Relaxed structures from a DFT study of these cases:
- F in place of one Si atom in the top plane of the Ni/Si-terminated NiSi(010) surface; axes b < a < c
- F in place of one Si atom 3.3 Å below the Ni/Si-terminated NiSi(010) surface; axes b < a < c
- F in place of one Si atom 5.0 Å below the Ni/Si-terminated NiSi(010) surface; axes b < a < c

They can include metastable forms, forms that only their symmetry keeps from distorting, and reference structures, such as a clean host or a free molecule. Many lattices were held, and may come from another functional. Learned potentials proposed many of the starting structures, and made any amorphous part.

A slab (1 F, 28 Ni and 27 Si atoms), relaxed in rev-vdW-DF2 with the first 16 atoms held:
56
Lattice="7.6088 0 0 -0.6272 7.5829 0 0 0 23.6" pbc="T T F"
Ni 6.301 1.15 5.5
Ni 0.941 2.583 5.5
Si 3.208 2.787 5.5
Si 6.317 3.427 5.5
Ni 2.183 4.942 5.5
Ni 4.431 6.374 5.5
Si 6.699 6.578 5.5
Si 2.199 7.218 5.5
Si 4.782 0.365 7.181
Si 0.283 1.005 7.181
Ni 2.55 1.209 7.181
Ni 4.799 2.641 7.181
Si 0.664 4.156 7.181
Si 3.774 4.796 7.181
Ni 6.041 5 7.181
Ni 0.681 6.433 7.181
Si 3.196 2.789 8.835
Si 6.323 3.415 8.833
Si 6.689 6.582 8.836
Si 2.203 7.2 8.829
Ni 6.294 1.142 8.874
Ni 0.93 2.574 8.873
Ni 2.171 4.927 8.873
Ni 4.423 6.36 8.867
Si 4.755 0.369 10.506
Si 0.295 0.987 10.523
Ni 2.556 1.206 10.508
Ni 4.796 2.645 10.517
Si 0.652 4.157 10.539
Si 3.782 4.764 10.518
Ni 6.052 4.999 10.508
Ni 0.682 6.437 10.518
Ni 6.29 1.144 12.145
Ni 4.433 6.362 12.132
Ni 0.919 2.572 12.205
Si 3.184 2.777 12.201
Si 6.323 3.421 12.186
Ni 2.199 4.92 12.178
Si 6.696 6.595 12.208
Si 2.193 7.194 12.183
Si 4.774 0.346 13.82
Ni 4.803 2.617 13.803
Ni 6.06 5.011 13.792
Ni 0.691 6.468 13.824
Si 0.234 0.937 13.894
Ni 2.539 1.169 13.851
Si 0.632 4.212 13.872
Si 3.831 4.836 13.883
Ni 0.901 2.542 15.329
Ni 6.203 1.165 15.428
Si 3.167 2.843 15.422
Si 6.359 3.427 15.442
Ni 2.18 4.895 15.355
Si 2.256 7.122 15.419
Ni 4.418 6.426 15.462
F 5.723 7.25 16.642

A slab (1 F, 28 Ni and 27 Si atoms), relaxed in rev-vdW-DF2 with the first 16 atoms held:
56
Lattice="7.6088 0 0 -0.6272 7.5829 0 0 0 23.6" pbc="T T F"
Ni 6.301 1.15 5.5
Ni 0.941 2.583 5.5
Si 3.208 2.787 5.5
Si 6.317 3.427 5.5
Ni 2.183 4.942 5.5
Ni 4.431 6.374 5.5
Si 6.699 6.578 5.5
Si 2.199 7.218 5.5
Si 4.782 0.365 7.181
Si 0.283 1.005 7.181
Ni 2.55 1.209 7.181
Ni 4.799 2.641 7.181
Si 0.664 4.156 7.181
Si 3.774 4.796 7.181
Ni 6.041 5 7.181
Ni 0.681 6.433 7.181
Si 3.186 2.787 8.83
Si 6.327 3.416 8.834
Si 6.684 6.585 8.835
Si 2.204 7.21 8.838
Ni 6.293 1.142 8.866
Ni 0.929 2.571 8.864
Ni 2.17 4.929 8.879
Ni 4.422 6.363 8.873
Si 4.762 0.375 10.513
Si 0.295 1.004 10.528
Ni 2.555 1.213 10.533
Ni 4.787 2.645 10.502
Si 3.785 4.769 10.519
Ni 6.054 4.995 10.519
Ni 0.682 6.431 10.498
Si 0.653 4.129 10.552
Ni 4.434 6.374 12.136
Ni 6.29 1.143 12.156
Si 3.183 2.784 12.218
Si 6.307 3.399 12.175
Ni 2.182 4.923 12.151
Si 6.718 6.598 12.191
Si 2.2 7.192 12.181
Ni 0.9 2.56 12.276
Ni 6.035 5.013 13.735
Si 4.801 0.392 13.821
Si 3.79 4.817 13.847
Ni 0.723 6.46 13.835
Si 0.225 0.841 13.93
Ni 2.55 1.157 13.856
Ni 4.779 2.681 13.874
Si 0.592 4.236 13.869
Ni 0.869 2.529 15.249
Ni 4.439 6.424 15.346
Ni 6.211 1.161 15.383
Si 3.104 2.841 15.424
Ni 2.152 4.893 15.352
Si 6.372 3.427 15.471
Si 2.31 7.125 15.457
F 5.998 4.266 16.835

A slab (1 F, 28 Ni and 27 Si atoms), relaxed in rev-vdW-DF2 with the first 16 atoms held:
56
Lattice="7.6088 0 0 -0.6272 7.5829 0 0 0 23.6" pbc="T T F"
Ni 6.301 1.15 5.5
Ni 0.941 2.583 5.5
Si 3.208 2.787 5.5
Si 6.317 3.427 5.5
Ni 2.183 4.942 5.5
Ni 4.431 6.374 5.5
Si 6.699 6.578 5.5
Si 2.199 7.218 5.5
Si 4.782 0.365 7.181
Si 0.283 1.005 7.181
Ni 2.55 1.209 7.181
Ni 4.799 2.641 7.181
Si 0.664 4.156 7.181
Si 3.774 4.796 7.181
Ni 6.041 5 7.181
Ni 0.681 6.433 7.181
Si 3.204 2.791 8.841
Si 6.314 3.407 8.84
Si 6.69 6.59 8.837
Si 2.218 7.187 8.814
Ni 6.291 1.138 8.879
Ni 0.928 2.577 8.857
Ni 2.171 4.919 8.876
Ni 4.426 6.365 8.864
Ni 2.543 1.192 10.449
Si 4.768 0.373 10.547
Si 0.301 1.032 10.536
Si 3.782 4.798 10.526
Ni 6.058 4.994 10.502
Ni 0.693 6.426 10.498
Ni 4.786 2.66 10.557
Si 0.643 4.122 10.568
Ni 6.319 1.15 12.125
Si 3.069 2.727 12.135
Ni 4.43 6.359 12.146
Si 6.722 6.623 12.149
Ni 2.159 4.912 12.151
Si 2.262 7.205 12.158
Ni 0.84 2.6 12.332
Si 6.297 3.491 12.286
Ni 4.722 2.464 13.588
Si 3.902 4.639 13.633
Ni 2.514 1.112 13.814
Ni 6.049 5.301 13.834
Ni 0.796 6.472 13.826
Si 0.165 0.785 13.927
Si 0.489 4.278 14.03
Ni 5.456 0.246 14.321
Ni 0.879 2.475 15.182
Ni 2.37 4.868 15.243
Si 2.538 7.164 15.306
Si 6.258 2.172 15.374
Si 3.092 2.654 15.364
Ni 4.842 3.882 15.679
Si 4.709 6.077 15.668
F 2.83 0.036 16.859

A slab (1 F, 28 Ni and 27 Si atoms), relaxed in rev-vdW-DF2 with the first 16 atoms held:
56
Lattice="7.6088 0 0 -0.6272 7.5829 0 0 0 23.6" pbc="T T F"
Ni 6.301 1.15 5.5
Ni 0.941 2.583 5.5
Si 3.208 2.787 5.5
Si 6.317 3.427 5.5
Ni 2.183 4.942 5.5
Ni 4.431 6.374 5.5
Si 6.699 6.578 5.5
Si 2.199 7.218 5.5
Si 4.782 0.365 7.181
Si 0.283 1.005 7.181
Ni 2.55 1.209 7.181
Ni 4.799 2.641 7.181
Si 0.664 4.156 7.181
Si 3.774 4.796 7.181
Ni 6.041 5 7.181
Ni 0.681 6.433 7.181
Ni 6.292 1.131 8.841
Si 6.324 3.408 8.825
Si 6.673 6.586 8.829
Si 2.2 7.203 8.825
Ni 0.936 2.58 8.881
Si 3.209 2.787 8.857
Ni 2.168 4.937 8.87
Ni 4.405 6.347 8.896
Ni 2.572 1.161 10.449
Si 4.762 0.378 10.524
Si 0.278 0.992 10.508
Ni 4.864 2.661 10.472
Si 0.639 4.183 10.528
Ni 6.035 4.997 10.498
Ni 0.652 6.456 10.501
Si 3.754 4.714 10.556
Ni 4.406 6.332 12.147
Ni 6.275 1.137 12.152
F 2.905 2.432 12.18
Ni 0.862 2.637 12.174
Si 6.294 3.411 12.181
Ni 2.139 5.01 12.16
Si 6.668 6.577 12.188
Si 2.175 7.225 12.216
Si 4.794 0.356 13.834
Ni 4.824 2.635 13.838
Si 0.623 4.193 13.834
Si 3.745 4.733 13.799
Ni 6.011 4.981 13.834
Si 0.266 1 13.868
Ni 0.631 6.451 13.869
Ni 2.577 1.13 13.996
Ni 6.259 1.077 15.431
Ni 0.901 2.58 15.357
Si 3.177 2.873 15.445
Si 6.343 3.361 15.448
Ni 2.138 4.901 15.375
Ni 4.382 6.305 15.359
Si 6.622 6.608 15.489
Si 2.27 7.136 15.518

A slab (1 F, 28 Ni and 27 Si atoms), relaxed in rev-vdW-DF2 with the first 16 atoms held:
56
Lattice="7.6088 0 0 -0.6272 7.5829 0 0 0 23.6" pbc="T T F"
Ni 6.301 1.15 5.5
Ni 0.941 2.583 5.5
Si 3.208 2.787 5.5
Si 6.317 3.427 5.5
Ni 2.183 4.942 5.5
Ni 4.431 6.374 5.5
Si 6.699 6.578 5.5
Si 2.199 7.218 5.5
Si 4.782 0.365 7.181
Si 0.283 1.005 7.181
Ni 2.55 1.209 7.181
Ni 4.799 2.641 7.181
Si 0.664 4.156 7.181
Si 3.774 4.796 7.181
Ni 6.041 5 7.181
Ni 0.681 6.433 7.181
Ni 0.917 2.523 8.84
Si 3.19 2.782 8.84
Si 6.354 3.428 8.847
Ni 2.213 4.917 8.793
Si 6.668 6.579 8.842
Si 2.197 7.211 8.83
Ni 6.291 1.148 8.854
Ni 4.407 6.379 8.866
Si 4.762 0.39 10.515
Si 0.286 0.991 10.51
Ni 2.556 1.22 10.505
Ni 4.825 2.663 10.511
F 0.931 4.426 10.498
Si 3.767 4.787 10.519
Ni 5.98 5.003 10.506
Ni 0.615 6.486 10.514
Ni 6.295 1.152 12.178
Ni 0.925 2.514 12.163
Si 3.192 2.775 12.188
Si 6.358 3.432 12.163
Ni 2.233 4.929 12.245
Ni 4.405 6.389 12.166
Si 6.66 6.581 12.172
Si 2.194 7.229 12.2
Si 0.309 1.017 13.849
Ni 4.8 2.664 13.845
Si 0.672 4.133 13.811
Ni 6.047 4.997 13.836
Ni 0.661 6.428 13.816
Si 4.779 0.382 13.861
Ni 2.572 1.195 13.897
Si 3.792 4.809 13.874
Ni 6.294 1.13 15.383
Ni 0.918 2.563 15.409
Ni 2.146 4.911 15.388
Ni 4.409 6.366 15.409
Si 3.166 2.867 15.479
Si 6.406 3.411 15.473
Si 6.669 6.642 15.464
Si 2.252 7.162 15.497
